Relaxed structures: R-3m Sb2Te3(0001) on Fm-3m BaF2(111)

1 cell of Sb2Te3(0001) on 1 of BaF2(111), with [2-1-10] along [10-1]; the film is strained by +1.6% and +1.6% in the plane and −2.0% along its normal. The learned potential PET-MAD placed the film on the substrate, for up to three pairs of terminations. DFT then relaxed up to 6 Å on each side of the interface, with the rest of the substrate held and the rest of the film rigid, and the same atoms of each slab alone.

The interface (6 Ba, 12 F, 6 Sb and 9 Te atoms), relaxed in r2SCAN+rVV10:
33
Lattice="4.3524 0 0 -2.1762 3.7693 0 0 0 64" pbc="T T F"
F 2.177 3.768 7.232
Ba 2.173 1.251 8.057
F -0.001 2.509 8.964
F 2.177 1.258 10.701
Ba -0.005 2.512 11.611
F 0 0 12.512
F 0 2.513 14.289
Ba 0 0 15.177
F 2.176 1.256 16.066
F 0 0 17.842
Ba 2.176 1.256 18.731
F 0 2.513 19.619
F 2.176 1.256 21.396
Ba 0 2.511 22.294
F 2.175 3.768 23.212
F -0.002 2.51 24.94
Ba 2.174 3.764 25.85
F 2.174 1.251 26.664
Te -0.037 2.473 29.189
Sb 2.12 3.734 30.855
Te 2.133 1.219 32.812
Sb -0.052 2.477 34.769
Te 2.125 3.734 36.436
Te 2.125 1.222 39.384
Sb -0.052 2.478 41.052
Te 2.124 3.734 42.994
Sb 2.124 1.221 44.938
Te -0.052 2.478 46.605
Te 2.125 3.735 49.553
Sb 2.124 1.221 51.221
Te -0.053 2.478 53.159
Sb 2.124 3.735 55.106
Te 2.126 1.222 56.768

The strained slab of R-3m Sb2Te3(0001) alone (6 Sb and 9 Te atoms), relaxed in r2SCAN+rVV10:
15
Lattice="4.3524 0 0 -2.1762 3.7693 0 0 0 40.96" pbc="T T F"
Te -0.047 2.467 6.707
Sb 2.128 3.727 8.369
Te 2.128 1.213 10.315
Sb -0.05 2.467 12.253
Te 2.127 3.724 13.921
Te 2.127 1.212 16.869
Sb -0.05 2.468 18.537
Te 2.127 3.724 20.479
Sb 2.127 1.211 22.422
Te -0.049 2.468 24.09
Te 2.127 3.725 27.038
Sb 2.127 1.211 28.706
Te -0.05 2.468 30.643
Sb 2.126 3.724 32.59
Te 2.129 1.212 34.253
